Relaxed crystal structures

Ta2MoO6 (P-31m), relaxed in r2SCAN+U:
{"group": "P-31m", "cell": {"a": 5.174, "c": 4.626}, "sites": [["Ta", "2c", "1/3", "2/3", 0], ["Mo", "1b", 0, 0, 0.5], ["O", "6k", 0.3443, 0, 0.2362]]}
